Relaxed structures: Cr3Rh on amorphous SiO2

The learned potential PET-MAD made the oxide and the electrode by melting and quenching. DFT then relaxed the atoms toward forces of 0.1 eV/Å.

A periodic stack of oxide and electrode (Cr74O68Rh24Si34), relaxed in r2SCAN:
200
Lattice="10.5 0 0 0 10.5 0 0 0 26.1147" pbc="T T T"
O 5.264 10.335 0.048
O 4.262 2.244 0.233
O 1.952 6.014 0.199
Si 2.406 7.577 0.167
O 8.554 3.576 0.284
O 6.634 8.089 0.27
Si 5.171 8.788 0.534
O 9.003 9.346 0.47
Si 2.975 2.924 0.912
O 6.765 1.738 1.087
Si 7.979 8.309 1.162
O 1.971 8.482 1.442
Si 8.106 2.56 1.494
O 8.845 6.957 1.54
O 2.136 1.841 1.752
O 9.268 1.494 1.923
O 3.469 4.096 1.923
O 4.877 8.782 2.125
O 7.445 8.785 2.611
O 7.692 3.434 2.799
O 0.226 9.815 2.81
Si 1.749 9.181 2.913
Si 9.025 6.648 3.111
Si 9.906 0.684 3.207
Si 2.111 1.54 3.346
Si 5.964 9.017 3.291
O 2.626 10.482 3.409
Si 3.727 4.067 3.527
O 6.078 0.05 3.727
O 10.02 5.423 3.665
O 5.308 3.988 3.802
O 7.586 6.419 3.84
O 0.574 1.618 3.875
O 2.219 7.997 3.941
O 2.993 2.701 4.081
Si 6.787 3.458 4.146
O 3.189 5.465 4.147
O 9.829 7.715 4.114
O 8.709 0.408 4.263
O 5.535 8.145 4.55
Si 7.174 0.554 4.803
O 6.745 2.085 4.949
Si 2.677 6.79 4.923
Si 10.325 6.404 4.989
O 7.478 4.332 5.296
Si 7.57 5.908 5.39
O 1.267 6.36 5.662
O 9.084 6.176 6.068
O 3.734 7.228 6.096
O 6.342 6.48 6.237
Si 5.353 7.864 6.186
O 6.945 10.432 6.259
Cr 7.116 1.369 7.601
Cr 9.834 0.98 7.85
Cr 6.106 9.476 7.851
Cr 1.167 2.994 8.029
Cr 9.184 5.449 8.049
Cr 3.627 7.523 8.242
Rh 1.836 10.177 8.197
Rh 1.76 5.657 8.405
Cr 8.943 2.902 8.472
Rh 6.612 5.637 8.458
Rh 4.781 3.696 8.734
Rh 8.195 8.581 8.865
Cr 4.244 9.655 8.99
Cr 8.035 0.593 9.227
Cr 5.509 1.096 9.288
Cr 3.117 1.396 9.267
Cr 10.026 6.556 9.291
Cr 5.694 7.55 9.335
Cr 10.34 9.539 9.3
Cr 0.555 1.645 9.637
Cr 0.081 4.163 9.608
Cr 7.017 3.046 9.717
Cr 2.562 3.682 9.653
Cr 1.952 7.965 9.665
Cr 3.691 6.011 10.107
Cr 8.192 4.778 10.195
Cr 6.492 9.347 10.686
Rh 7.937 7.06 10.81
Cr 4.799 2.715 10.885
Cr 3.884 8.232 10.939
Cr 1.551 10.051 10.938
Cr 9.103 2.463 11.048
Rh 5.752 5.102 11.017
Cr 1.554 5.908 11.027
Cr 10.224 8.152 11.039
Cr 9.246 10.39 11.155
Cr 2.748 1.765 11.34
Cr 4.542 10.416 11.376
Rh 6.828 1.366 11.584
Cr 0.974 3.462 11.632
Cr 9.737 5.131 11.82
Cr 3.324 4.099 12.145
Cr 5.739 7.656 12.209
Cr 0.529 1.12 12.269
Cr 3.781 6.249 12.598
Rh 1.85 7.957 12.551
Cr 7.974 3.537 12.826
Rh 8.084 8.769 12.803
Rh 7.415 5.968 13.089
Cr 9.85 7.101 13.086
Cr 0.095 9.568 13.112
Cr 2.641 0.035 13.217
Rh 4.57 1.775 13.169
Cr 5.415 4.34 13.337
Cr 1.333 5.46 13.33
Cr 10.089 3.026 13.433
Cr 6.144 10.223 13.375
Rh 8.654 0.867 13.457
Rh 2.134 2.565 13.689
Cr 4.217 8.694 13.654
Cr 6.66 2.11 14.328
Rh 9.558 5.101 14.619
Cr 2.886 7.084 14.729
Rh 3.367 4.712 14.827
Cr 5.304 6.392 14.769
Rh 0.305 0.876 14.963
Cr 0.367 7.575 14.952
Cr 6.469 8.712 15.016
Cr 2.17 9.327 14.999
Cr 6.897 4.4 15.087
Cr 8.005 7.015 15.206
Cr 9.101 9.253 15.204
Cr 4.619 0.041 15.314
Cr 4.695 2.811 15.413
Cr 8.839 2.643 15.504
Cr 2.744 1.177 15.738
Cr 0.874 3.373 15.666
Cr 7.396 0.388 15.753
Cr 1.197 5.629 15.927
Cr 4.249 8.391 16.323
Cr 5.391 4.77 16.657
Cr 9.159 1.055 16.905
Rh 6.68 2.438 16.948
Cr 9.61 7.039 16.941
Cr 0.402 9.566 16.914
Rh 8.183 4.934 17.009
Cr 3.559 6.203 17.013
Rh 6.349 7.12 17.027
Cr 1.909 7.826 17.008
Cr 4.255 1.648 17.23
Rh 2.819 3.695 17.168
Cr 8.343 8.915 17.165
Cr 10.395 3.743 17.32
Rh 5.961 9.873 17.359
Rh 1.074 1.468 17.465
Cr 3.011 9.792 17.529
Rh 1.168 5.855 18.235
Cr 0.001 8.379 18.518
O 3.478 9.892 19.752
O 3.552 2.218 20
O 4.867 4.715 20.005
O 8.056 0.522 20.138
O 5.213 7.471 20.141
O 10.122 9.195 20.392
Si 4.696 8.983 20.494
Si 3.11 0.791 20.626
O 6.031 2.434 20.574
O 5.772 10.209 20.6
Si 4.628 3.254 20.697
O 1.51 0.685 20.845
Si 6.697 1.02 20.908
Si 5.146 6.033 20.946
Si 8.748 9.899 21.072
Si 0.565 10.071 21.492
O 7.693 8.878 21.756
O 6.466 5.627 21.872
O 3.884 6.086 21.985
O 4.094 8.745 21.995
O 3.858 0.757 22.09
O 9.716 0.187 22.158
O 4.087 3.532 22.22
O 7.236 1.182 22.446
O 1.303 9.12 22.545
Si 4.234 9.973 23.039
Si 3.824 4.896 23.093
Si 7.054 8.795 23.277
Si 6.503 5.803 23.523
O 5.789 9.832 23.546
O 6.384 7.401 23.641
O 8.532 3.086 23.786
Si 7.598 1.77 23.909
O 2.416 4.971 23.878
O 5.13 5.1 24.074
O 8.407 8.941 24.144
Si 1.577 9.374 24.13
O 3.082 10.019 24.197
O 7.794 5.373 24.423
O 6.176 1.956 24.672
O 0.311 10.173 24.767
O 8.466 0.847 24.918
Si 8.857 4.218 24.918
O 10.401 4.781 24.906
O 1.623 7.997 24.927
Si 9.23 9.954 25.098
Si 1.512 4.853 25.236
O 1.957 3.463 25.91
O 3.995 7.873 26.009
Si 5.619 1.424 26.108

A periodic stack of oxide and electrode (Cr74O68Rh24Si34), relaxed in r2SCAN:
200
Lattice="10.5 0 0 0 10.5 0 0 0 26.8683" pbc="T T T"
O 6.739 7.702 0.011
O 3.773 0.93 0.077
O 2.62 4.206 0.527
O 10.15 8.413 0.892
O 5.219 9.399 1.059
Si 0.551 7.107 1.238
Si 4.166 0.057 1.357
Si 6.548 8.575 1.389
O 7.825 9.559 1.46
O 10.065 5.857 1.604
O 9.957 0.429 1.813
O 1.535 2.097 1.898
Si 9.366 9.43 1.896
O 2.845 9.771 1.853
Si 2.35 3.518 1.974
O 9.743 3.196 2.31
O 4.882 1.02 2.442
Si 0.045 1.764 2.496
O 1.511 7.596 2.47
Si 10.331 4.677 2.68
O 3.696 3.285 2.807
O 1.434 4.527 2.841
O 6.387 7.851 2.846
Si 2.596 8.671 3.02
O 3.897 7.818 3.437
O 9.43 8.744 3.375
Si 4.499 2.107 3.563
O 0.078 1.38 4.067
O 9.812 5.291 4.051
Si 5.347 8.049 4.13
O 5.78 2.88 4.188
O 2.201 9.601 4.294
O 3.718 1.344 4.742
O 7.303 5.091 4.832
O 5.371 9.569 4.787
O 8.41 2.754 4.908
Si 6.978 3.494 5.011
Si 9.093 8.767 4.956
Si 8.802 5.62 5.221
O 7.753 9.572 5.263
Si 2.838 0.138 5.387
O 5.623 7.096 5.397
Si 0.114 0.755 5.546
O 8.967 7.217 5.559
O 10.236 9.675 5.665
O 1.607 0.942 6.08
Si 6.364 9.787 6.136
O 9.307 4.591 6.454
O 9.726 1.619 6.623
Si 8.726 2.934 6.594
O 3.453 9.791 6.599
O 6.99 3.187 6.676
Cr 5.838 7.318 7.232
Rh 6.404 0.903 8.098
Rh 2.032 6.559 8.104
Cr 2.873 9.321 8.212
Cr 9.954 4.666 8.32
Cr 8.641 7.534 8.369
Cr 6.689 8.937 8.407
Rh 6.163 3.975 8.541
Rh 10.399 2.017 8.87
Cr 4.27 7.806 8.873
Rh 3.216 2.277 9.016
Rh 8.951 10.164 8.954
Cr 4.179 5.163 9.057
Cr 6.421 6.381 9.23
Cr 1.703 4.24 9.257
Rh 0.594 8.658 9.323
Cr 1.874 0.378 9.517
Cr 4.694 10.387 9.563
Cr 7.864 2.479 9.742
Cr 0.03 6.276 9.671
Cr 8.267 5.069 9.767
Cr 5.326 2.144 10.187
Cr 2.36 6.595 10.347
Cr 8.355 7.705 10.364
Cr 7.229 0.203 10.499
Cr 10.157 3.829 10.532
Rh 5.954 8.479 10.68
Cr 3.458 4.051 10.85
Cr 1.403 2.552 10.938
Cr 4.517 6.483 11.01
Rh 3.041 8.932 11.005
Cr 6.037 4.301 11.067
Cr 9.501 9.576 11.26
Rh 9.547 1.598 11.45
Cr 3.228 1.154 11.474
Cr 0.56 7.737 11.629
Cr 1.01 10.28 11.593
Cr 1.473 5.218 11.792
Cr 9.51 5.862 11.838
Cr 7.098 1.841 11.94
Cr 8.176 3.947 12.006
Cr 6.831 6.289 11.966
Cr 5.069 0.14 12.115
Cr 4.851 2.706 12.516
Cr 7.11 9.507 12.692
Cr 4.874 8.122 12.777
Cr 0.093 3.747 13.035
Cr 2.593 7.288 13.001
Cr 4.335 5.466 13.089
Rh 2.625 3.375 13.175
Rh 8.872 7.859 13.186
Rh 1.082 1.32 13.4
Rh 9.089 0.073 13.611
Cr 2.892 9.635 13.572
Cr 0.655 9.053 13.712
Cr 8.8 2.541 13.817
Rh 6.325 4.225 13.859
Cr 0.511 6.338 13.908
Cr 6.242 1.645 14.038
Rh 8.634 5.362 14.07
Cr 6.452 7.131 14.189
Cr 3.586 1.179 14.326
Cr 2.358 5.322 14.745
Rh 5.514 9.733 14.651
Cr 3.986 7.566 14.825
Cr 4.232 3.27 15.131
Cr 7.849 8.783 15.36
Cr 1.561 0.131 15.476
Cr 10.245 4.259 15.478
Cr 1.7 7.983 15.55
Cr 7.734 0.628 15.627
Cr 9.907 1.686 15.624
Cr 4.873 5.562 15.638
Rh 1.712 2.807 15.711
Cr 9.867 7.098 15.762
Cr 7.743 3.166 15.905
Cr 9.927 9.547 15.899
Cr 7.214 6.008 15.987
Cr 5.382 1.485 16.161
Cr 5.652 7.713 16.529
Cr 3.785 9.818 16.464
Cr 1.045 5.65 16.582
Cr 5.978 3.968 16.907
Cr 3.29 6.861 16.97
Cr 3.244 1.34 17.104
Rh 3.295 4.341 17.161
Cr 8.947 4.869 17.226
Cr 6.338 9.926 17.23
Cr 1.95 9.214 17.444
Cr 8.655 0.074 17.521
Rh 8.117 7.823 17.503
Rh 0.585 0.764 17.605
Cr 7.322 2.005 17.735
Cr 9.658 3.111 17.694
Rh 5.452 5.904 18.176
Rh 4.791 2.591 18.527
Rh 4.316 8.411 18.506
Cr 5.143 0.305 18.651
O 10.376 3.369 19.622
O 5.43 10.058 20.311
O 5.769 5.932 20.498
O 2.165 2.456 20.71
Si 3.82 2.619 20.658
O 8.24 4.578 20.68
Si 0.603 2.382 20.837
Si 9.841 4.445 20.822
O 10.337 8.614 20.85
O 0.039 0.863 20.875
O 10.441 5.939 21.068
Si 7.243 5.727 21.257
O 8.125 7.077 21.373
O 4.112 4.009 21.506
Si 9.735 7.307 21.623
O 4.244 1.473 21.75
Si 10.484 9.992 21.748
Si 4.986 0.044 21.782
O 10.458 3.43 21.939
Si 4.982 5.274 21.872
O 3.928 9.435 22.346
O 6.478 5.126 22.581
O 9.113 9.95 22.648
O 4.073 6.248 22.745
O 1.322 9.862 22.65
O 6.206 0.204 22.871
O 9.91 7.609 23.234
Si 2.696 9.404 23.385
Si 9.053 8.861 23.9
O 10.432 1.829 23.985
O 2.586 7.911 24.001
Si 3.735 6.791 24.233
Si 6.296 0.649 24.434
O 7.682 8.147 24.377
O 3.026 10.353 24.636
O 7.789 1.266 24.772
O 5.021 1.625 24.777
O 5.108 7.41 24.842
Si 9.394 1.011 25.015
O 9.599 9.871 25.08
O 2.335 2.227 25.219
Si 0.749 2.579 25.245
O 3.125 5.602 25.159
Si 3.559 1.176 25.375
Si 6.387 8.247 25.379
O 6.066 9.839 25.372
O 0.812 4.199 25.497
Si 1.975 5.136 26.212
O 10.164 1.807 26.274
O 1.394 6.527 26.839

A periodic stack of oxide and electrode (Cr74O68Rh24Si34), relaxed in r2SCAN:
200
Lattice="10.5 0 0 0 10.5 0 0 0 27.1521" pbc="T T T"
Si 2.694 6.019 0.121
O 0.397 2.687 0.273
Si 1.26 10.18 0.419
O 1.138 6.135 0.594
Si 0.063 7.355 0.667
O 0.875 8.718 0.918
O 3.568 5.188 1.227
Si 3.691 3.556 1.333
O 6.067 9.087 1.336
O 1.326 0.689 1.681
Si 0.945 2.271 1.757
O 9.534 7.282 1.896
O 4.942 2.935 2.143
O 2.319 3.067 2.054
O 6.795 0.941 2.403
Si 6.618 9.816 2.675
O 10.294 2.552 2.864
Si 6.051 2.231 3.093
O 8.047 9.138 3.134
Si 9.169 7.948 3.328
O 6.963 3.465 3.652
O 5.408 9.633 3.767
O 8.538 6.706 4.143
O 0.038 8.35 4.155
Si 10.17 2.946 4.444
O 5.447 1.588 4.454
O 10.262 4.575 4.54
Si 4.747 0.176 4.84
O 3.141 0.517 4.778
O 4.411 5.485 4.768
O 0.939 2.187 5.104
O 8.732 2.57 5.194
Si 7.408 3.604 5.227
Si 9.309 5.738 5.189
O 2.202 7.005 5.314
O 3.397 3.013 5.548
Si 2.402 1.721 5.628
Si 0.775 7.825 5.553
Si 4.457 4.186 5.815
O 8.062 4.951 5.861
Si 3.637 6.483 5.856
O 5.971 3.614 6.068
O 10.236 6.679 6.129
O 5.125 10.181 6.33
O 4.468 7.713 6.497
O 1.055 9.055 6.532
O 3.721 5.181 6.958
O 2.2 1.2 7.141
Si 4.944 9.003 7.484
Cr 1.552 9.879 8.109
Cr 1.305 1.768 8.707
Rh 2.866 7.304 8.748
Rh 2.546 4.43 8.82
Rh 8.056 1.068 8.877
Rh 6.647 8.928 9.215
Cr 10.115 10.227 9.213
Cr 9.569 3.288 9.312
Rh 6.977 3.716 9.379
Rh 3.878 9.832 9.465
Rh 0.519 6.111 9.596
Rh 9.218 7.939 9.713
Cr 3.791 2.278 9.818
Cr 6.802 6.276 9.81
Cr 1.243 8.626 9.854
Cr 4.816 7.524 10.062
Cr 5.882 0.691 10.163
Cr 1.066 3.478 10.283
Rh 4.676 4.817 10.293
Cr 1.978 0.846 10.434
Cr 9.954 1.546 10.594
Cr 9.082 5.166 10.556
Cr 2.646 5.999 10.831
Cr 7.755 2.27 11.025
Rh 8.217 10.079 11.172
Cr 7.606 7.569 11.445
Cr 5.568 3.012 11.573
Cr 5.705 9.193 11.639
Cr 7.004 4.988 11.71
Cr 2.948 8.806 11.734
Cr 4.253 0.647 11.824
Cr 3.014 2.81 11.768
Cr 0.165 7.302 11.828
Rh 0.378 10.019 11.859
Cr 4.986 6.744 12.032
Cr 9.339 3.504 12.092
Rh 0.984 4.833 12.417
Cr 6.506 0.996 12.546
Rh 0.782 2.089 12.649
Cr 3.779 4.715 12.825
Cr 2.516 6.876 12.873
Cr 8.859 5.743 13.023
Cr 8.854 0.93 13.211
Cr 9.335 8.61 13.25
Cr 7.577 3.057 13.538
Cr 2.756 0.666 13.604
Cr 6.758 7.085 13.637
Cr 7.278 9.432 13.582
Cr 4.863 2.557 13.746
Cr 4.21 8.643 13.678
Cr 1.571 8.969 13.655
Cr 6.019 4.825 13.758
Cr 0.223 6.79 14.047
Cr 5.069 0.144 14.216
Cr 2.433 3.029 14.221
Rh 0.241 0.364 14.611
Cr 4.326 6.518 14.623
Cr 0.122 3.824 14.665
Cr 2.092 5.309 14.716
Cr 6.888 1.15 15.121
Cr 9.08 2.265 15.332
Rh 8.229 4.903 15.252
Cr 2.326 7.619 15.329
Cr 4.258 4.288 15.415
Rh 8.503 7.512 15.351
Cr 5.969 8.619 15.382
Cr 0.225 8.79 15.755
Cr 8.309 9.949 15.947
Cr 3.017 9.957 15.912
Rh 4.224 1.728 15.984
Cr 1.583 1.86 16.071
Cr 6.515 3.315 16.117
Cr 6.052 5.903 16.251
Cr 0.166 6.053 16.395
Cr 1.835 4.038 16.646
Cr 4.4 8.002 16.886
Cr 5.83 10.33 16.95
Cr 9.386 3.766 17.005
Cr 3.2 6 16.965
Cr 10.089 0.535 17.09
Cr 6.963 7.994 17.463
Cr 8.076 1.641 17.608
Rh 1.82 8.198 17.642
Cr 4.42 4.114 17.652
Cr 1.321 0.101 17.837
Rh 8.376 5.921 17.75
Rh 9.591 8.298 17.774
Cr 5.837 2.011 17.976
Cr 3.744 10.304 17.96
Rh 2.932 2.08 18.239
Cr 0.512 5.883 18.228
Cr 7.812 10.111 18.224
Cr 6.958 3.996 18.279
Cr 5.553 6.095 18.311
Rh 0.388 2.775 18.368
Cr 5.557 8.777 18.811
Rh 2.506 4.621 19.024
Rh 3.637 7.147 19.202
O 6.162 2.881 19.768
Si 9.219 1.509 19.909
O 9.945 3.008 20.429
O 10.319 0.354 20.492
O 0.1 8.128 20.879
O 0.584 5.432 21.042
O 8.012 1.492 21.059
Si 6.479 2.013 21.098
O 5.479 0.701 21.171
Si 10.404 9.628 21.547
Si 10.366 4.023 21.598
Si 0.664 6.904 21.796
O 2.167 7.351 22.268
O 3.829 9.427 22.313
O 8.967 9.581 22.258
O 6.235 2.821 22.509
Si 5.089 10.412 22.543
O 0.912 3.259 22.583
O 9.127 4.524 22.553
O 1.178 9.752 22.586
Si 2.473 8.813 22.962
O 6.393 9.545 22.989
O 10.25 6.79 23.135
Si 7.941 9.692 23.473
O 4.697 1.05 23.642
Si 9.539 5.494 23.816
Si 5.484 2.466 23.907
O 8.115 0.607 24.225
Si 0.807 3.259 24.203
O 4.565 3.704 24.394
O 8.326 8.533 24.5
O 2.708 8.645 24.56
O 0.172 4.69 24.658
O 10.358 2.109 24.786
O 8.332 5.964 24.777
O 2.216 2.93 24.864
O 6.393 2.22 25.22
Si 3.421 3.74 25.536
Si 7.498 1.135 25.629
Si 8.354 7.379 25.599
O 2.907 5.235 25.863
Si 3.361 8.811 26.042
O 4.945 9.055 25.971
Si 10.131 1.748 26.342
O 9.732 7.406 26.437
O 7.052 10.351 26.478
O 0.111 0.217 26.563
O 8.552 1.896 26.576
O 7.085 7.638 26.567
O 2.67 10.075 26.782
O 3.823 3.031 26.943
Si 6.272 9.013 26.889
O 3.208 7.511 26.986

A periodic stack of oxide and electrode (Cr74O68Rh24Si34), relaxed in r2SCAN:
200
Lattice="10.5 0 0 0 10.5 0 0 0 26.5136" pbc="T T T"
O 3.35 9.007 0.144
Si 1.285 2.606 0.234
Si 7.368 4.523 0.476
O 5.997 5.357 0.509
O 10.478 3.32 0.882
Si 4.482 5.732 0.901
O 8.651 5.267 1.125
O 2.532 2.649 1.23
O 7.97 9.025 1.195
O 7.191 3.149 1.314
O 0.717 5.716 1.638
O 4.481 7.176 1.62
Si 10.019 4.631 1.707
Si 3.455 8.416 1.664
O 3.935 4.695 2.004
O 4.925 2.257 2.214
O 2.024 7.919 2.236
Si 3.584 3.16 2.33
O 9.908 7.775 2.549
Si 8.944 9.057 2.48
O 9.857 10.389 2.486
Si 6.415 2.701 2.648
Si 0.804 6.972 2.663
O 4.032 9.532 2.669
O 9.788 4.326 3.299
O 7.279 1.542 3.388
O 0.856 1.764 3.494
O 6.252 3.93 3.735
O 3.013 3.101 3.844
O 8.031 9.182 3.822
Si 10.496 0.45 3.854
O 0.896 6.259 4.14
O 7.476 6.653 4.133
Si 4.375 9.637 4.245
O 4.753 0.673 4.569
Si 1.757 2.48 4.649
Si 0.037 4.948 4.603
Si 7.11 8.17 4.641
O 5.591 8.612 4.616
O 0.819 9.811 4.626
O 9.382 0.904 4.934
Si 7.911 1.464 4.895
O 3.172 9.27 5.217
O 0.931 3.768 5.285
Si 6.501 3.756 5.328
O 7.927 2.987 5.483
Si 7.927 6.155 5.637
O 2.103 1.307 5.721
O 9.397 5.484 5.679
O 6.92 0.647 5.886
Si 1.894 10.089 5.872
Si 5.365 1.179 5.983
O 5.352 2.823 5.98
O 6.714 5.168 6.111
O 7.671 7.733 6.21
O 4.643 0.576 7.255
Rh 1.572 9.088 7.975
Cr 7.675 8.078 8.327
Cr 9.878 4.453 8.499
Cr 10.197 7.425 8.482
Cr 3.358 0.384 8.606
Rh 3.609 4.167 8.617
Rh 6.128 5.739 8.607
Rh 8.799 1.781 8.724
Rh 9.758 9.794 8.816
Cr 2.276 6.477 8.894
Rh 5.78 1.382 9.095
Cr 7.23 3.529 9.103
Rh 5.324 8.493 9.108
Cr 0.768 2.277 9.303
Cr 8.44 5.977 9.388
Cr 7.371 9.91 9.439
Cr 2.985 8.386 9.788
Cr 3.195 2.042 9.934
Cr 4.339 6.308 9.924
Cr 0.328 5.979 10.034
Cr 1.677 4.015 10.078
Cr 5.192 3.713 10.339
Rh 1.521 0.134 10.375
Cr 9.459 3.673 10.414
Cr 0.786 8.3 10.428
Cr 4.253 10.324 10.635
Cr 8.916 8.217 10.665
Cr 9.388 0.654 10.838
Cr 6.837 7.315 10.775
Cr 7.42 2.117 11.003
Cr 7.083 4.771 10.988
Cr 5.14 1.679 11.626
Rh 2.438 6.415 11.607
Cr 4.497 8.223 11.697
Cr 9.052 5.846 11.757
Rh 7.021 9.94 11.781
Rh 0.555 2.215 11.912
Rh 3.324 3.736 11.91
Rh 5.019 5.794 12.213
Cr 2.451 9.192 12.29
Cr 2.875 1.084 12.419
Cr 0.567 4.642 12.356
Cr 0.32 7.248 12.499
Cr 10.359 9.433 12.581
Cr 8.496 3.463 12.84
Cr 8.939 0.955 12.944
Cr 8.545 8.03 13.001
Cr 6.179 3.733 13.102
Cr 7.374 5.838 13.237
Cr 4.753 10.098 13.229
Cr 6.518 1.556 13.387
Rh 6.13 7.861 13.414
Rh 1.05 0.651 14.046
Cr 4.245 2.191 13.977
Rh 1.923 3.141 14.02
Cr 3.687 7.614 14.146
Cr 3.928 4.754 14.188
Rh 1.722 5.981 14.173
Cr 9.595 5.479 14.307
Cr 1.655 8.581 14.36
Cr 9.988 2.71 14.453
Rh 7.139 9.965 14.456
Cr 9.426 9.971 14.838
Cr 9.995 7.771 14.895
Cr 3.293 10.285 14.864
Cr 7.836 4.425 15.08
Cr 5.571 5.826 15.077
Cr 7.997 1.819 15.252
Cr 7.725 7.27 15.54
Cr 5.269 0.81 15.638
Cr 5.684 3.359 15.587
Cr 5.398 8.68 15.662
Cr 0.897 4.462 15.818
Cr 3.356 2.928 16.215
Cr 1.178 1.969 16.325
Cr 3.293 5.569 16.276
Cr 0.905 9.795 16.3
Cr 1.114 7.029 16.438
Cr 9.456 3.584 16.695
Cr 3.07 8.394 16.651
Cr 9.607 0.86 16.789
Cr 9.377 5.993 16.881
Rh 7.45 10.263 17.015
Cr 9.477 8.48 17.092
Cr 7.467 2.52 17.152
Rh 7.07 5.16 17.256
Rh 2.957 0.473 17.38
Rh 5.099 6.96 17.38
Cr 7.407 7.823 17.518
Cr 5.019 9.63 17.457
Cr 1.486 4.559 17.689
Rh 5.224 1.866 17.769
Cr 4.168 4.292 18.022
Cr 1.496 9.112 18.113
Cr 0.237 2.363 18.21
Cr 2.647 6.677 18.152
Cr 2.763 2.656 18.544
Rh 0.164 6.938 18.728
O 5.866 4.579 18.946
O 1.223 2.49 19.929
Si 3.26 4.821 20.056
Si 6.043 4.593 20.55
O 1.799 4.874 20.843
O 7.074 3.357 20.887
O 9.723 3.885 21.023
Si 0.84 3.575 21.085
O 6.689 5.979 21.096
O 4.513 4.565 21.153
O 8.994 1.439 21.543
O 8.697 7.561 21.478
Si 8.479 2.99 21.605
O 0.067 9.735 21.631
Si 7.444 6.813 22.232
Si 9.661 8.538 22.326
Si 9.711 0.376 22.521
O 1.141 3.116 22.621
O 6.526 7.949 22.948
O 8.734 9.679 23.099
O 8.217 3.225 23.173
O 7.973 5.842 23.404
O 10.47 7.598 23.359
O 10.471 0.981 23.832
O 2.173 5.208 23.827
Si 1.111 3.996 23.984
Si 8.527 4.496 24.104
O 4.675 9.601 24.202
O 10.127 4.587 24.264
Si 6.038 8.654 24.31
O 2.923 7.636 24.365
Si 2.424 6.247 25.024
Si 0.13 7.861 24.958
O 0.823 9.319 25.123
Si 3.935 8.545 25.22
O 7.078 9.464 25.201
Si 0.141 0.273 25.307
O 1.622 3.256 25.312
O 5.304 7.612 25.353
O 7.742 4.217 25.463
O 0.984 6.688 25.651
O 9.176 7.934 25.665
O 9.2 0.09 25.996
Si 8.336 9.243 26.146
O 3.432 5.71 26.165
O 1.024 1.069 26.369
